Relaxed surfaces of LaMgSb2 (Pbcm)

Miller indices refer to the conventional cell with roughly a = 8.3 Å, b = 8.5 Å, c = 6.4 Å. A slab's termination, or an adsorbate's site, needn't be the most stable one. Unless it was free, the lattice is the bulk crystal's, which may come from another functional.

A (010) slab (8 La, 8 Mg and 16 Sb atoms), relaxed in r2SCAN+rVV10:
32
Lattice="6.351 0 0 0 8.3535 0 0 0 31.6068" pbc="T T F"
Sb 4.763 5.387 7.873
La 1.588 6.533 8.14
Sb 0.144 0.763 9.294
Sb 3.032 0.763 9.294
Mg 3.291 3.551 9.434
Mg 6.236 3.551 9.434
La 4.763 6.752 10.943
Sb 1.588 5.263 11
La 1.588 1.849 12.138
Sb 4.763 3.159 12.053
Mg 3.187 4.879 13.672
Mg 6.339 4.879 13.672
Sb 0.105 7.692 13.698
Sb 3.071 7.692 13.698
La 4.763 1.811 15.128
Sb 1.588 3.147 15.249
Sb 4.763 5.207 16.357
La 1.588 6.542 16.479
Sb 3.28 0.661 17.909
Sb 6.246 0.661 17.909
Mg 0.012 3.475 17.935
Mg 3.164 3.475 17.935
La 4.763 6.505 19.469
Sb 1.588 5.195 19.554
Sb 4.763 3.091 20.607
La 1.588 1.601 20.664
Mg 0.115 4.802 22.173
Mg 3.06 4.802 22.173
Sb 3.319 7.59 22.313
Sb 6.207 7.59 22.313
La 4.763 1.82 23.466
Sb 1.588 2.967 23.734

A (110) slab (8 La, 8 Mg and 16 Sb atoms), relaxed in r2SCAN+rVV10:
32
Lattice="6.351 0 0 0 11.9313 0 0 0 28.2969" pbc="T T F"
Sb 4.763 2.288 8.085
La 4.763 10.853 9.209
La 4.763 5.129 9.753
Sb 0.147 7.96 9.989
Sb 3.028 7.96 9.989
Sb 1.588 11.499 10.11
Mg 3.201 1.853 10.272
Mg 6.325 1.853 10.272
Sb 0.074 3.876 12.214
Sb 3.102 3.876 12.214
Mg 0.015 9.787 12.17
Mg 3.161 9.787 12.17
Sb 4.763 0.193 12.35
La 1.588 6.721 12.843
La 1.588 1.029 13.329
Sb 4.763 7.69 13.736
Sb 1.588 9.856 14.561
La 4.763 4.585 14.968
La 4.763 10.825 15.454
Sb 1.588 5.421 15.947
Sb 3.249 1.738 16.083
Sb 6.277 1.738 16.083
Mg 3.19 7.759 16.127
Mg 6.336 7.759 16.127
Mg 0.026 3.761 18.025
Mg 3.15 3.761 18.025
Sb 4.763 6.046 18.187
Sb 3.323 9.586 18.308
Sb 6.204 9.586 18.308
La 1.588 0.485 18.544
La 1.588 6.693 19.088
Sb 1.588 3.326 20.212

A (001) slab (8 La, 8 Mg and 16 Sb atoms), relaxed in r2SCAN+rVV10:
32
Lattice="8.3535 0 0 0 8.5192 0 0 0 28.342" pbc="T T F"
Sb 0.106 6.65 8.067
Mg 2.712 5.788 8.172
Sb 4.702 7.628 8.944
Sb 3.273 3.353 9.231
La 1.671 0.562 9.496
La 6.192 4.851 9.608
Mg 4.908 1.51 10.434
Sb 0.572 6.287 10.888
Sb 7.59 2.1 11.118
Mg 3.411 6.549 11.174
La 1.92 3.606 12.431
Sb 3.168 0.546 12.543
Sb 5.151 4.876 12.646
La 6.575 7.829 12.698
Mg 4.898 2.224 13.953
Sb 7.688 2.175 14.003
Sb 0.665 6.344 14.339
Mg 3.455 6.296 14.389
La 1.779 0.69 15.644
Sb 3.203 3.643 15.696
Sb 5.185 7.973 15.799
La 6.433 4.913 15.911
Mg 4.942 1.971 17.168
Sb 0.764 6.419 17.224
Sb 7.782 2.232 17.454
Mg 3.445 7.009 17.908
La 2.161 3.668 18.734
La 6.683 7.957 18.846
Sb 5.08 5.167 19.111
Sb 3.652 0.891 19.398
Mg 5.642 2.731 20.17
Sb 8.247 1.869 20.275

A (100) slab (8 La, 8 Mg and 16 Sb atoms), relaxed in r2SCAN+rVV10:
32
Lattice="6.351 0 0 0 8.5192 0 0 0 30.9988" pbc="T T F"
Sb 0 2.13 7.88
Sb 3.175 2.13 7.88
La 4.763 4.721 9.164
La 1.588 8.058 9.164
Sb 1.588 4.845 10.188
Sb 4.763 7.933 10.188
Mg 0 2.13 10.687
Mg 3.175 2.13 10.687
Mg 0 6.389 12.003
Mg 3.175 6.389 12.003
Sb 1.588 0.558 12.413
Sb 4.763 3.702 12.413
La 4.763 0.617 13.741
La 1.588 3.642 13.741
Sb 0 6.389 14.809
Sb 3.175 6.389 14.809
Sb 0 2.13 16.19
Sb 3.175 2.13 16.19
La 4.763 4.877 17.257
La 1.588 7.902 17.257
Sb 1.588 4.818 18.586
Sb 4.763 7.961 18.586
Mg 0 2.13 18.996
Mg 3.175 2.13 18.996
Mg 0 6.389 20.312
Mg 3.175 6.389 20.312
Sb 1.588 0.586 20.81
Sb 4.763 3.674 20.81
La 4.763 0.461 21.835
La 1.588 3.799 21.835
Sb 0 6.389 23.119
Sb 3.175 6.389 23.119
